Relaxed structures from a DFT study of an adlayer of NO on Al/Rh-terminated RhAl(110)

They can include metastable forms and reference structures, such as a clean host or a free molecule. Learned potentials proposed many of the starting structures, and made any amorphous part.

A slab (Al32N12O12Rh32), relaxed in rev-vdW-DF2 with the first 32 atoms held:
88
Lattice="10.3569 0 0 -3.4523 9.7646 0 0 0 22.5" pbc="T T F"
Rh 0.863 1.221 6
Al 3.452 1.221 6
Rh 6.042 1.221 6
Al 8.631 1.221 6
Al 0 3.662 6
Rh 2.589 3.662 6
Al 5.178 3.662 6
Rh 7.768 3.662 6
Rh -0.863 6.103 6
Al 1.726 6.103 6
Rh 4.315 6.103 6
Al 6.905 6.103 6
Al -1.726 8.544 6
Rh 0.863 8.544 6
Al 3.452 8.544 6
Rh 6.042 8.544 6
Al 0 0 8.114
Rh 2.589 0 8.114
Al 5.178 0 8.114
Rh 7.768 0 8.114
Rh -0.863 2.441 8.114
Al 1.726 2.441 8.114
Rh 4.315 2.441 8.114
Al 6.905 2.441 8.114
Al -1.726 4.882 8.114
Rh 0.863 4.882 8.114
Al 3.452 4.882 8.114
Rh 6.042 4.882 8.114
Rh -2.589 7.324 8.114
Al 0 7.324 8.114
Rh 2.589 7.324 8.114
Al 5.179 7.324 8.114
Rh 0.872 1.235 10.223
Al 3.456 1.224 10.212
Rh 6.034 1.204 10.223
Al 8.629 1.217 10.25
Rh 7.76 3.645 10.223
Al -0.002 3.658 10.25
Rh 2.599 3.676 10.223
Al 5.182 3.665 10.212
Rh -0.871 6.087 10.223
Al 1.724 6.099 10.25
Rh 4.325 6.118 10.223
Al 6.908 6.106 10.212
Al -1.722 8.547 10.212
Rh 0.856 8.528 10.223
Al 3.451 8.54 10.25
Rh 6.051 8.559 10.223
Al 5.092 0.005 12.299
Al 1.795 2.403 12.296
Al 6.818 2.446 12.299
Al 3.521 4.844 12.296
Al 8.544 4.887 12.3
Al -0.086 7.328 12.3
Al 5.247 7.285 12.296
Al -3.384 9.726 12.296
Rh 4.288 2.393 12.355
Rh 9.491 2.43 12.422
Rh 6.014 4.834 12.355
Rh 0.861 4.872 12.422
Rh 2.587 7.313 12.422
Rh 7.74 7.275 12.355
Rh -0.89 9.716 12.354
Rh 4.313 9.754 12.421
N 6.225 0.007 13.844
N 0.666 2.384 13.845
N 7.951 2.448 13.845
N 2.393 4.824 13.845
N -0.68 4.888 13.845
N 1.047 7.33 13.845
N 4.118 7.266 13.845
N 5.845 9.707 13.845
N 4.299 2.419 14.318
N 6.024 4.861 14.318
N 7.751 7.301 14.318
N -0.88 9.743 14.317
O 9.184 0.042 15.036
O 8.064 2.339 15.034
O 0.553 2.484 15.035
O -0.567 4.779 15.035
O 2.279 4.924 15.035
O 1.159 7.222 15.035
O 4.005 7.366 15.035
O 2.886 9.663 15.034
O 3.863 1.799 15.206
O 5.586 4.243 15.206
O 7.315 6.682 15.206
O -1.318 9.125 15.205

A slab (Al32N12O12Rh32), relaxed in rev-vdW-DF2 with the first 32 atoms held:
88
Lattice="10.3569 0 0 -3.4523 9.7646 0 0 0 22.5" pbc="T T F"
Rh 0.863 1.221 6
Al 3.452 1.221 6
Rh 6.042 1.221 6
Al 8.631 1.221 6
Al 0 3.662 6
Rh 2.589 3.662 6
Al 5.178 3.662 6
Rh 7.768 3.662 6
Rh -0.863 6.103 6
Al 1.726 6.103 6
Rh 4.315 6.103 6
Al 6.905 6.103 6
Al -1.726 8.544 6
Rh 0.863 8.544 6
Al 3.452 8.544 6
Rh 6.042 8.544 6
Al 0 0 8.114
Rh 2.589 0 8.114
Al 5.178 0 8.114
Rh 7.768 0 8.114
Rh -0.863 2.441 8.114
Al 1.726 2.441 8.114
Rh 4.315 2.441 8.114
Al 6.905 2.441 8.114
Al -1.726 4.882 8.114
Rh 0.863 4.882 8.114
Al 3.452 4.882 8.114
Rh 6.042 4.882 8.114
Rh -2.589 7.324 8.114
Al 0 7.324 8.114
Rh 2.589 7.324 8.114
Al 5.179 7.324 8.114
Rh 0.863 1.244 10.212
Al 3.455 1.226 10.194
Rh 6.02 1.207 10.245
Al 8.627 1.222 10.25
Rh 2.608 3.669 10.244
Al 5.178 3.662 10.247
Rh 7.749 3.654 10.244
Rh -0.863 6.08 10.212
Al 1.73 6.101 10.25
Rh 4.337 6.117 10.245
Al 6.902 6.098 10.194
Al -1.726 8.544 10.185
Rh 0.861 8.525 10.212
Al 3.452 8.544 10.249
Rh 6.043 8.563 10.212
Al 0 3.662 10.256
Rh 2.587 0.015 12.269
Al 5.089 0.005 12.297
Al 1.791 2.413 12.287
Al 6.846 2.446 12.304
Al 3.51 4.878 12.304
Al 8.566 4.91 12.287
Al -0.075 7.349 12.292
Al 5.268 7.318 12.297
Rh 7.77 7.308 12.269
Al -3.377 9.739 12.292
Rh 9.495 2.422 12.435
Rh 0.862 4.901 12.435
Rh 2.577 7.326 12.42
Rh 4.328 9.762 12.421
Rh 4.338 2.479 12.457
Rh 6.018 4.844 12.457
N 6.23 0.03 13.837
N 0.695 2.425 13.85
N -0.695 4.898 13.85
N 4.127 7.294 13.837
N 7.972 2.473 13.857
N 2.385 4.851 13.857
N 1.04 7.376 13.855
N 5.864 9.712 13.855
N -2.272 7.722 14.235
N -1.178 9.366 14.236
N 4.234 2.365 14.315
N 6.116 4.963 14.315
O 9.181 0.043 15.042
O 8.092 2.37 15.048
O 0.593 2.543 15.04
O -0.594 4.78 15.04
O 2.266 4.955 15.047
O 1.176 7.281 15.042
O 4.019 7.409 15.028
O 2.884 9.679 15.028
O 2.546 0.003 15.305
O -2.541 7.318 15.305
O 4.406 2.642 15.429
O 5.933 4.694 15.429

A slab (Al32N12O12Rh32), relaxed in rev-vdW-DF2 with the first 32 atoms held:
88
Lattice="10.3569 0 0 -3.4523 9.7646 0 0 0 22.5" pbc="T T F"
Rh 0.863 1.221 6
Al 3.452 1.221 6
Rh 6.042 1.221 6
Al 8.631 1.221 6
Al 0 3.662 6
Rh 2.589 3.662 6
Al 5.178 3.662 6
Rh 7.768 3.662 6
Rh -0.863 6.103 6
Al 1.726 6.103 6
Rh 4.315 6.103 6
Al 6.905 6.103 6
Al -1.726 8.544 6
Rh 0.863 8.544 6
Al 3.452 8.544 6
Rh 6.042 8.544 6
Al 0 0 8.114
Rh 2.589 0 8.114
Al 5.178 0 8.114
Rh 7.768 0 8.114
Rh -0.863 2.441 8.114
Al 1.726 2.441 8.114
Rh 4.315 2.441 8.114
Al 6.905 2.441 8.114
Al -1.726 4.882 8.114
Rh 0.863 4.882 8.114
Al 3.452 4.882 8.114
Rh 6.042 4.882 8.114
Rh -2.589 7.324 8.114
Al 0 7.324 8.114
Rh 2.589 7.324 8.114
Al 5.179 7.324 8.114
Rh 0.857 1.196 10.245
Al 3.452 1.221 10.247
Rh 6.047 1.246 10.245
Al 8.631 1.22 10.249
Rh 2.588 3.642 10.244
Al 0.003 3.659 10.25
Al 5.175 3.657 10.194
Rh 7.785 3.67 10.212
Rh -0.842 6.111 10.213
Rh 4.294 6.095 10.212
Al 6.905 6.103 10.185
Al -1.722 8.549 10.194
Al 3.449 8.547 10.25
Rh 6.024 8.536 10.212
Rh 0.864 8.565 10.244
Al 1.726 6.103 10.255
Al 5.154 0.053 12.304
Al 1.75 2.388 12.304
Al 6.87 2.523 12.297
Al 3.5 4.83 12.287
Rh 6.027 4.878 12.268
Al 8.581 4.945 12.292
Rh -2.575 7.327 12.269
Al 5.229 7.26 12.291
Al -0.048 7.376 12.288
Al -3.418 9.683 12.297
Rh 9.487 2.453 12.421
Rh 0.846 4.881 12.434
Rh 2.607 7.326 12.434
Rh 4.322 9.752 12.421
Rh 2.618 0.035 12.458
Rh 4.287 2.407 12.458
N -0.322 1.006 13.837
N 7.226 1.435 13.837
N 3.128 5.861 13.85
N 1.4 3.459 13.856
N 8.933 3.89 13.855
N 0.325 6.346 13.85
N 4.878 8.316 13.855
N 2.052 8.746 13.856
N 6.309 5.311 14.235
N 7.497 6.889 14.235
N 4.352 2.549 14.316
N -0.901 9.659 14.315
O 9.892 1.069 15.028
O 7.371 1.372 15.028
O 1.263 3.536 15.047
O -1.286 3.797 15.043
O 2.984 5.92 15.04
O 0.469 6.286 15.04
O 4.741 8.409 15.042
O 2.189 8.67 15.047
O 6.019 4.921 15.304
O -2.57 7.277 15.306
O 2.767 0.142 15.429
O 4.132 2.301 15.429

A slab (Al32N13O13Rh32), relaxed in rev-vdW-DF2 with the first 32 atoms held:
90
Lattice="10.3569 0 0 -3.4523 9.7646 0 0 0 22.5" pbc="T T F"
Rh 0.863 1.221 6
Al 3.452 1.221 6
Rh 6.042 1.221 6
Al 8.631 1.221 6
Al 0 3.662 6
Rh 2.589 3.662 6
Al 5.178 3.662 6
Rh 7.768 3.662 6
Rh -0.863 6.103 6
Al 1.726 6.103 6
Rh 4.315 6.103 6
Al 6.905 6.103 6
Al -1.726 8.544 6
Rh 0.863 8.544 6
Al 3.452 8.544 6
Rh 6.042 8.544 6
Al 0 0 8.114
Rh 2.589 0 8.114
Al 5.178 0 8.114
Rh 7.768 0 8.114
Rh -0.863 2.441 8.114
Al 1.726 2.441 8.114
Rh 4.315 2.441 8.114
Al 6.905 2.441 8.114
Al -1.726 4.882 8.114
Rh 0.863 4.882 8.114
Al 3.452 4.882 8.114
Rh 6.042 4.882 8.114
Rh -2.589 7.324 8.114
Al 0 7.324 8.114
Rh 2.589 7.324 8.114
Al 5.179 7.324 8.114
Rh 0.878 1.204 10.225
Al 3.465 1.211 10.203
Al 8.653 1.238 10.224
Rh 6.035 1.255 10.228
Al 0.011 3.653 10.21
Rh 2.609 3.652 10.226
Al 5.186 3.682 10.246
Rh 7.785 3.662 10.241
Rh -0.858 6.086 10.24
Al 1.716 6.075 10.224
Rh 4.3 6.125 10.228
Al 6.891 6.112 10.205
Al -1.743 8.53 10.246
Rh 0.828 8.538 10.228
Al 3.424 8.564 10.226
Rh 6.015 8.55 10.228
Rh 7.727 0.119 12.284
Al 1.68 2.473 12.251
Al -1.629 4.812 12.318
Rh 6.069 4.981 12.31
Rh 2.461 7.319 12.284
Rh 7.683 7.262 12.31
Rh 2.603 0.045 12.391
Al 5.177 0 12.39
Rh -0.795 2.407 12.386
Rh 4.279 2.413 12.391
Al 6.926 2.515 12.384
Rh 0.916 4.828 12.385
Al 3.531 4.932 12.369
Al -0.064 7.277 12.383
Al 5.02 7.434 12.444
Al 6.883 9.672 12.37
N 2.671 1.772 13.731
N 7.64 5.574 13.737
N 0.105 1.169 13.83
N 8.264 3.189 13.794
N 2.382 4.391 13.829
N -0.258 5.789 13.791
N 4.776 5.934 13.773
N 6.351 8.159 13.773
N 5.662 2.633 13.873
N -0.602 8.429 13.871
N 7.436 0.092 14.259
N 2.388 7.597 14.258
N 2.035 9.546 14.449
O 2.743 1.72 14.939
O 7.604 5.6 14.937
O 0.127 1.298 15.018
O 5.521 2.817 15.043
O 8.38 3.195 14.993
O 2.268 4.33 15.016
O -0.225 5.678 14.991
O 4.935 5.784 14.971
O 6.547 8.059 14.971
O -0.823 8.498 15.041
O 7.868 0.5 15.268
O 2.143 7.056 15.267
O 5.082 0.068 15.519

A slab (Al32N13O13Rh32), relaxed in rev-vdW-DF2 with the first 32 atoms held:
90
Lattice="10.3569 0 0 -3.4523 9.7646 0 0 0 22.5" pbc="T T F"
Rh 0.863 1.221 6
Al 3.452 1.221 6
Rh 6.042 1.221 6
Al 8.631 1.221 6
Al 0 3.662 6
Rh 2.589 3.662 6
Al 5.178 3.662 6
Rh 7.768 3.662 6
Rh -0.863 6.103 6
Al 1.726 6.103 6
Rh 4.315 6.103 6
Al 6.905 6.103 6
Al -1.726 8.544 6
Rh 0.863 8.544 6
Al 3.452 8.544 6
Rh 6.042 8.544 6
Al 0 0 8.114
Rh 2.589 0 8.114
Al 5.178 0 8.114
Rh 7.768 0 8.114
Rh -0.863 2.441 8.114
Al 1.726 2.441 8.114
Rh 4.315 2.441 8.114
Al 6.905 2.441 8.114
Al -1.726 4.882 8.114
Rh 0.863 4.882 8.114
Al 3.452 4.882 8.114
Rh 6.042 4.882 8.114
Rh -2.589 7.324 8.114
Al 0 7.324 8.114
Rh 2.589 7.324 8.114
Al 5.179 7.324 8.114
Rh 0.865 1.237 10.245
Al 3.447 1.237 10.236
Rh 6.006 1.24 10.236
Al 8.632 1.2 10.221
Rh 7.8 3.625 10.249
Rh 2.585 3.661 10.229
Al 5.175 3.653 10.2
Rh -0.877 6.111 10.229
Al 1.72 6.114 10.218
Rh 4.321 6.099 10.187
Al 6.91 6.101 10.224
Al 3.448 8.538 10.204
Rh 6.066 8.52 10.208
Al -1.733 8.55 10.241
Rh 0.838 8.57 10.227
Al -0.002 3.668 10.258
Rh 6.002 4.919 12.235
Rh 4.35 9.657 12.202
Al 3.485 4.891 12.278
Rh 0.8 4.966 12.32
Rh -2.566 7.334 12.312
Rh 2.609 7.315 12.266
Al 6.89 9.741 12.337
Al 5.145 0.035 12.399
Rh 2.591 0.153 12.394
Al 6.889 2.369 12.356
Rh 9.484 2.394 12.411
Al 1.811 2.528 12.378
Al 8.593 4.867 12.381
Al 0.055 7.431 12.351
Rh 4.405 2.507 12.475
Al 5.192 7.279 12.492
N 6.525 0.549 13.73
N 2.244 4.189 13.653
N 3.767 6.23 13.719
N 1.471 8.286 13.722
N 0.562 2.286 13.842
N 7.193 4.731 13.846
N 8.06 2.614 13.887
N -1.136 7.073 13.877
N -0.555 5.282 13.97
N 6.638 9.136 14.212
N 2.572 0.148 14.309
N 4.649 2.654 14.309
N 5.949 7.791 14.271
O 6.808 0.268 14.878
O 2.227 4.317 14.869
O 3.561 6.198 14.912
O 1.667 8.164 14.919
O 0.477 2.394 15.023
O 6.958 4.852 15.009
O -1.353 7.516 14.978
O 8.204 2.445 15.064
O -0.379 4.949 15.102
O 2.961 0.67 15.266
O 5.191 2.703 15.327
O -3.265 9.533 15.262
O 5.908 7.269 15.359

A slab (Al32N13O13Rh32), relaxed in rev-vdW-DF2 with the first 32 atoms held:
90
Lattice="10.3569 0 0 -3.4523 9.7646 0 0 0 22.5" pbc="T T F"
Rh 0.863 1.221 6
Al 3.452 1.221 6
Rh 6.042 1.221 6
Al 8.631 1.221 6
Al 0 3.662 6
Rh 2.589 3.662 6
Al 5.178 3.662 6
Rh 7.768 3.662 6
Rh -0.863 6.103 6
Al 1.726 6.103 6
Rh 4.315 6.103 6
Al 6.905 6.103 6
Al -1.726 8.544 6
Rh 0.863 8.544 6
Al 3.452 8.544 6
Rh 6.042 8.544 6
Al 0 0 8.114
Rh 2.589 0 8.114
Al 5.178 0 8.114
Rh 7.768 0 8.114
Rh -0.863 2.441 8.114
Al 1.726 2.441 8.114
Rh 4.315 2.441 8.114
Al 6.905 2.441 8.114
Al -1.726 4.882 8.114
Rh 0.863 4.882 8.114
Al 3.452 4.882 8.114
Rh 6.042 4.882 8.114
Rh -2.589 7.324 8.114
Al 0 7.324 8.114
Rh 2.589 7.324 8.114
Al 5.179 7.324 8.114
Rh 0.878 1.199 10.227
Al 3.462 1.248 10.224
Rh 6.036 1.237 10.24
Al 8.644 1.212 10.205
Al -0.008 3.642 10.246
Rh 2.569 3.671 10.225
Al 5.167 3.67 10.21
Rh 7.75 3.661 10.24
Rh -0.857 6.068 10.229
Al 1.713 6.113 10.203
Rh 4.3 6.119 10.226
Al 6.882 6.085 10.225
Al -1.698 8.524 10.226
Rh 6.067 8.537 10.228
Rh 0.898 8.551 10.228
Al 3.469 8.558 10.246
Rh 2.714 0.004 12.283
Rh 7.85 0.061 12.311
Rh 9.463 2.343 12.31
Al 6.805 2.511 12.314
Al 3.497 4.851 12.251
Rh 7.806 7.203 12.285
Al 5.24 0.047 12.384
Al 1.645 2.391 12.37
Rh 4.26 2.497 12.385
Al 8.61 4.807 12.386
Rh 0.901 4.91 12.389
Rh 5.973 4.915 12.387
Al 0 7.324 12.39
Rh 2.573 7.281 12.394
Al 5.199 7.416 12.371
Al -3.296 9.654 12.442
N 7.882 1.745 13.736
N 2.511 5.561 13.731
N 0.393 1.388 13.772
N 5.426 1.533 13.793
N 2.791 2.935 13.829
N 7.275 4.137 13.794
N 5.074 6.153 13.831
N 5.729 8.927 13.773
N -0.478 4.702 13.874
N 2.323 8.662 13.874
N -2.264 7.231 14.258
N -0.67 9.49 14.257
N -0.31 7.55 14.45
O 7.918 1.718 14.937
O 2.437 5.609 14.939
O 0.231 1.538 14.97
O 5.394 1.645 14.992
O 2.906 3.002 15.017
O 7.157 4.127 14.993
O -0.336 4.515 15.043
O 5.055 6.025 15.019
O 2.544 8.596 15.044
O 5.537 9.028 14.971
O 3.02 0.268 15.267
O 7.665 6.821 15.268
O 0.096 7.265 15.52

A slab (Al32N13O13Rh32), relaxed in rev-vdW-DF2 with the first 32 atoms held:
90
Lattice="10.3569 0 0 -3.4523 9.7646 0 0 0 22.5" pbc="T T F"
Rh 0.863 1.221 6
Al 3.452 1.221 6
Rh 6.042 1.221 6
Al 8.631 1.221 6
Al 0 3.662 6
Rh 2.589 3.662 6
Al 5.178 3.662 6
Rh 7.768 3.662 6
Rh -0.863 6.103 6
Al 1.726 6.103 6
Rh 4.315 6.103 6
Al 6.905 6.103 6
Al -1.726 8.544 6
Rh 0.863 8.544 6
Al 3.452 8.544 6
Rh 6.042 8.544 6
Al 0 0 8.114
Rh 2.589 0 8.114
Al 5.178 0 8.114
Rh 7.768 0 8.114
Rh -0.863 2.441 8.114
Al 1.726 2.441 8.114
Rh 4.315 2.441 8.114
Al 6.905 2.441 8.114
Al -1.726 4.882 8.114
Rh 0.863 4.882 8.114
Al 3.452 4.882 8.114
Rh 6.042 4.882 8.114
Rh -2.589 7.324 8.114
Al 0 7.324 8.114
Rh 2.589 7.324 8.114
Al 5.179 7.324 8.114
Rh 0.878 1.2 10.228
Al 3.463 1.247 10.225
Rh 6.037 1.237 10.24
Al 8.644 1.212 10.205
Al -0.007 3.642 10.245
Rh 2.57 3.671 10.226
Al 5.167 3.67 10.21
Rh 7.75 3.662 10.241
Rh -0.857 6.067 10.228
Al 1.713 6.112 10.204
Rh 4.3 6.119 10.225
Al 6.882 6.085 10.224
Al -1.697 8.525 10.226
Rh 0.898 8.55 10.229
Rh 6.067 8.538 10.226
Al 3.469 8.558 10.248
Rh 2.718 0.004 12.284
Rh 7.851 0.065 12.309
Rh 9.467 2.343 12.312
Al 6.807 2.512 12.314
Al 3.498 4.849 12.251
Rh 7.806 7.205 12.283
Al 5.244 0.043 12.386
Al 1.647 2.39 12.371
Rh 4.265 2.494 12.386
Al 8.607 4.809 12.384
Rh 0.898 4.909 12.392
Rh 5.971 4.918 12.386
Al -0.001 7.321 12.388
Rh 2.575 7.276 12.393
Al 5.198 7.418 12.369
Al -3.295 9.654 12.439
N 7.895 1.762 13.736
N 2.5 5.542 13.732
N 0.402 1.38 13.773
N 5.431 1.522 13.794
N 2.799 2.926 13.83
N 7.265 4.14 13.794
N 5.069 6.16 13.83
N 5.726 8.934 13.769
N -0.487 4.681 13.872
N 2.31 8.645 13.877
N -2.261 7.235 14.258
N -0.659 9.487 14.259
N -0.313 7.537 14.447
O 7.933 1.737 14.937
O 2.43 5.593 14.94
O 0.245 1.52 14.972
O 5.402 1.637 14.993
O 2.914 2.986 15.018
O 7.149 4.136 14.993
O -0.351 4.498 15.043
O 5.044 6.029 15.018
O 2.539 8.576 15.045
O 5.534 9.04 14.967
O 3.039 0.262 15.268
O 7.662 6.828 15.267
O 0.092 7.247 15.516

A slab (Al32N14O14Rh32), relaxed in rev-vdW-DF2 with the first 32 atoms held:
92
Lattice="10.3569 0 0 -3.4523 9.7646 0 0 0 22.5" pbc="T T F"
Rh 0.863 1.221 6
Al 3.452 1.221 6
Rh 6.042 1.221 6
Al 8.631 1.221 6
Al 0 3.662 6
Rh 2.589 3.662 6
Al 5.178 3.662 6
Rh 7.768 3.662 6
Rh -0.863 6.103 6
Al 1.726 6.103 6
Rh 4.315 6.103 6
Al 6.905 6.103 6
Al -1.726 8.544 6
Rh 0.863 8.544 6
Al 3.452 8.544 6
Rh 6.042 8.544 6
Al 0 0 8.114
Rh 2.589 0 8.114
Al 5.178 0 8.114
Rh 7.768 0 8.114
Rh -0.863 2.441 8.114
Al 1.726 2.441 8.114
Rh 4.315 2.441 8.114
Al 6.905 2.441 8.114
Al -1.726 4.882 8.114
Rh 0.863 4.882 8.114
Al 3.452 4.882 8.114
Rh 6.042 4.882 8.114
Rh -2.589 7.324 8.114
Al 0 7.324 8.114
Rh 2.589 7.324 8.114
Al 5.179 7.324 8.114
Rh 0.875 1.236 10.244
Al 3.459 1.232 10.22
Rh 6.048 1.218 10.224
Al 8.643 1.23 10.237
Al -0.011 3.65 10.208
Rh 7.768 3.643 10.231
Rh 2.564 3.67 10.226
Al 5.167 3.661 10.232
Rh -0.852 6.118 10.243
Al 1.733 6.114 10.22
Rh 4.322 6.1 10.225
Al 6.916 6.112 10.238
Al -1.737 8.532 10.208
Al 3.44 8.544 10.231
Rh 6.041 8.526 10.231
Rh 0.838 8.552 10.225
Rh 7.841 0.033 12.314
Al 5.17 0.078 12.321
Al 1.776 2.417 12.334
Rh 4.293 2.494 12.32
Rh 0.845 4.824 12.334
Rh 6.115 4.915 12.316
Al 8.629 4.869 12.273
Al 3.443 4.96 12.322
Al 0.049 7.299 12.331
Rh 2.565 7.377 12.32
Rh -0.88 9.705 12.333
Al 6.904 9.752 12.274
Al 6.871 2.424 12.394
Rh -0.837 2.459 12.449
Rh -2.564 7.342 12.447
Al 5.143 7.306 12.394
N 5.538 1.551 13.72
N 3.809 6.43 13.719
N 0.747 3.224 13.796
N 3.314 3.746 13.806
N -0.98 8.104 13.796
N 1.59 8.633 13.808
N 2.314 1.292 13.873
N 8.087 2.751 13.886
N 0.586 6.176 13.874
N 6.36 7.627 13.885
N -0.044 0.693 14.016
N -1.773 5.572 14.016
N 5.951 4.641 14.232
N 4.227 9.527 14.229
O 5.396 1.652 14.934
O 3.668 6.532 14.933
O 2.49 1.239 15.046
O 0.64 3.325 14.989
O 3.383 3.679 14.998
O 0.761 6.125 15.046
O -1.087 8.205 14.988
O 1.653 8.565 14.999
O 8.222 2.715 15.077
O 6.496 7.589 15.076
O -0.158 0.841 15.183
O -1.887 5.72 15.183
O 7.883 0.122 15.309
O 6.158 4.995 15.312

A slab (Al32N14O14Rh32), relaxed in rev-vdW-DF2 with the first 32 atoms held:
92
Lattice="10.3569 0 0 -3.4523 9.7646 0 0 0 22.5" pbc="T T F"
Rh 0.863 1.221 6
Al 3.452 1.221 6
Rh 6.042 1.221 6
Al 8.631 1.221 6
Al 0 3.662 6
Rh 2.589 3.662 6
Al 5.178 3.662 6
Rh 7.768 3.662 6
Rh -0.863 6.103 6
Al 1.726 6.103 6
Rh 4.315 6.103 6
Al 6.905 6.103 6
Al -1.726 8.544 6
Rh 0.863 8.544 6
Al 3.452 8.544 6
Rh 6.042 8.544 6
Al 0 0 8.114
Rh 2.589 0 8.114
Al 5.178 0 8.114
Rh 7.768 0 8.114
Rh -0.863 2.441 8.114
Al 1.726 2.441 8.114
Rh 4.315 2.441 8.114
Al 6.905 2.441 8.114
Al -1.726 4.882 8.114
Rh 0.863 4.882 8.114
Al 3.452 4.882 8.114
Rh 6.042 4.882 8.114
Rh -2.589 7.324 8.114
Al 0 7.324 8.114
Rh 2.589 7.324 8.114
Al 5.179 7.324 8.114
Al 3.454 1.217 10.199
Rh 6.045 1.238 10.2
Al 8.673 1.222 10.211
Rh 7.785 3.636 10.226
Al 0.027 3.652 10.211
Al 5.19 3.686 10.201
Rh -0.876 6.106 10.214
Al 1.709 6.095 10.211
Rh 4.311 6.114 10.232
Al 6.883 6.085 10.203
Rh 6.037 8.546 10.223
Rh 0.814 8.561 10.249
Al 3.43 8.554 10.209
Rh 0.891 1.223 10.294
Rh 2.604 3.653 10.254
Al -1.75 8.545 10.295
Al -1.64 4.801 12.24
Rh 7.783 0.048 12.253
Rh 4.368 2.43 12.309
Al 6.946 2.404 12.291
Rh 0.869 4.904 12.33
Rh 7.637 7.147 12.301
Rh 2.438 7.345 12.275
Al 5.239 0.029 12.416
Rh -0.792 2.429 12.396
Al 1.729 2.555 12.43
Rh 5.983 4.845 12.39
Al 3.455 4.972 12.371
Al -0.13 7.338 12.379
Al 5.012 7.376 12.391
Al 6.888 9.641 12.433
Rh 2.681 0.167 12.481
N 5.739 3.16 13.721
N 7.693 5.383 13.712
N 3.002 1.813 13.819
N 8.142 2.802 13.809
N 2.337 4.259 13.795
N -0.18 5.914 13.783
N 4.678 5.905 13.76
N 6.298 7.906 13.797
N -0.376 8.54 13.908
N 0.539 2.204 14.079
N 0.649 0.358 14.216
N 2.411 7.592 14.232
N 4.067 9.735 14.26
N 2.234 9.686 14.476
O 5.662 3.232 14.919
O 7.622 5.415 14.917
O 3.156 1.801 15.008
O 8.183 2.882 14.998
O 2.236 4.362 14.996
O -0.141 5.769 14.974
O 4.82 5.837 14.968
O 6.427 7.685 14.978
O -0.468 8.594 15.094
O 0.434 2.681 15.17
O 0.841 0.014 15.329
O 8.075 0.238 15.262
O 2.157 7.094 15.257
O 5.328 0.2 15.566

A slab (Al32N14O14Rh32), relaxed in rev-vdW-DF2 with the first 32 atoms held:
92
Lattice="10.3569 0 0 -3.4523 9.7646 0 0 0 22.5" pbc="T T F"
Rh 0.863 1.221 6
Al 3.452 1.221 6
Rh 6.042 1.221 6
Al 8.631 1.221 6
Al 0 3.662 6
Rh 2.589 3.662 6
Al 5.178 3.662 6
Rh 7.768 3.662 6
Rh -0.863 6.103 6
Al 1.726 6.103 6
Rh 4.315 6.103 6
Al 6.905 6.103 6
Al -1.726 8.544 6
Rh 0.863 8.544 6
Al 3.452 8.544 6
Rh 6.042 8.544 6
Al 0 0 8.114
Rh 2.589 0 8.114
Al 5.178 0 8.114
Rh 7.768 0 8.114
Rh -0.863 2.441 8.114
Al 1.726 2.441 8.114
Rh 4.315 2.441 8.114
Al 6.905 2.441 8.114
Al -1.726 4.882 8.114
Rh 0.863 4.882 8.114
Al 3.452 4.882 8.114
Rh 6.042 4.882 8.114
Rh -2.589 7.324 8.114
Al 0 7.324 8.114
Rh 2.589 7.324 8.114
Al 5.179 7.324 8.114
Rh 0.867 1.216 10.202
Al 3.449 1.227 10.228
Al 8.625 1.212 10.213
Al 0 3.662 10.178
Rh 2.611 3.653 10.232
Al 5.178 3.662 10.245
Rh 7.746 3.671 10.232
Rh -0.867 6.108 10.202
Al 1.732 6.111 10.213
Al 6.907 6.097 10.228
Al -1.726 8.544 10.206
Rh 0.875 8.542 10.238
Al 3.452 8.544 10.24
Rh 6.029 8.546 10.238
Rh 6.038 1.223 10.27
Rh 4.319 6.101 10.27
Rh -0.833 2.439 12.239
Rh 0.833 4.885 12.239
Al 0.047 0.005 12.333
Rh 2.559 0.008 12.301
Rh -2.559 7.315 12.301
Al -0.047 7.319 12.334
Al 5.13 0.029 12.352
Al 1.656 2.45 12.354
Al 6.96 2.411 12.372
Rh 4.273 2.464 12.392
Al -1.656 4.874 12.353
Al 3.397 4.913 12.372
Rh 6.084 4.859 12.392
Rh 2.569 7.335 12.387
Al 5.227 7.295 12.352
Rh 4.336 9.753 12.386
N 1.018 1.099 13.728
N -1.02 6.223 13.728
N 6.345 0.143 13.87
N 5.712 2.291 13.868
N 8.415 2.718 13.915
N 2.861 2.775 13.921
N 7.496 4.547 13.921
N 1.943 4.605 13.914
N 4.645 5.034 13.867
N 4.011 7.182 13.871
N 1.163 7.593 13.897
N 6.614 7.636 13.911
N 0.29 9.451 13.911
N 5.742 9.494 13.896
O 1.053 1.041 14.943
O -1.054 6.279 14.943
O 5.599 2.454 15.047
O 8.729 2.536 15.045
O 1.63 4.788 15.044
O 4.758 4.872 15.047
O 3.904 7.341 15.049
O 3.001 9.749 15.049
O 2.952 2.496 15.076
O 7.405 4.828 15.075
O 1.27 7.355 15.058
O 6.813 7.428 15.062
O 0.092 9.66 15.062
O 5.635 9.733 15.058
